Relaxed crystal structures

CsHg4Ga5Se12 (P1), relaxed in r2SCAN+rVV10:
{"group": "P1", "cell": {"a": 8.914, "b": 8.983, "c": 8.985, "alpha": 107.18, "beta": 107.86, "gamma": 107.44}, "sites": [["Cs", "1a", -0.0116, -0.01, -0.0085], ["Hg", "1a", 0.1991, 0.5697, 0.0208], ["Hg", "1a", 0.4044, 0.6389, 0.7195], ["Hg", "1a", 0.6323, 0.7065, 0.3974], ["Hg", "1a", 0.7099, 0.3931, 0.6368], ["Ga", "1a", 0.0211, 0.1871, 0.556], ["Ga", "1a", 0.3319, 0.9356, 0.4844], ["Ga", "1a", 0.486, 0.3353, 0.9469], ["Ga", "1a", 0.5635, 0.0317, 0.1907], ["Ga", "1a", 0.9445, 0.4937, 0.3471], ["Se", "1a", 0.0684, 0.7015, 0.246], ["Se", "1a", 0.1462, 0.3704, 0.4349], ["Se", "1a", 0.2346, 0.0831, 0.6911], ["Se", "1a", 0.3068, 0.8189, 0.9354], ["Se", "1a", 0.3743, 0.4142, 0.1526], ["Se", "1a", 0.4262, 0.1384, 0.3657], ["Se", "1a", 0.5636, 0.8842, 0.6401], ["Se", "1a", 0.644, 0.5589, 0.89], ["Se", "1a", 0.703, 0.2391, 0.0867], ["Se", "1a", 0.7869, 0.9393, 0.2927], ["Se", "1a", 0.8875, 0.6421, 0.5733], ["Se", "1a", 0.9297, 0.2745, 0.7741]]}

RbHgSbSe3 (P21/c), relaxed in r2SCAN+rVV10:
{"group": "P2_1/c", "cell": {"a": 7.732, "b": 11.297, "c": 8.886, "beta": 106.75}, "sites": [["Rb", "4e", 0.009, 0.236, 0.3788], ["Hg", "4e", 0.4099, 0.7488, 0.4778], ["Sb", "4e", 0.4373, 0.0015, 0.2335], ["Se", "4e", 0.2247, 0.5504, 0.4558], ["Se", "4e", 0.2236, 0.5521, 0.9043], ["Se", "4e", 0.3657, 0.2292, 0.2167]]}
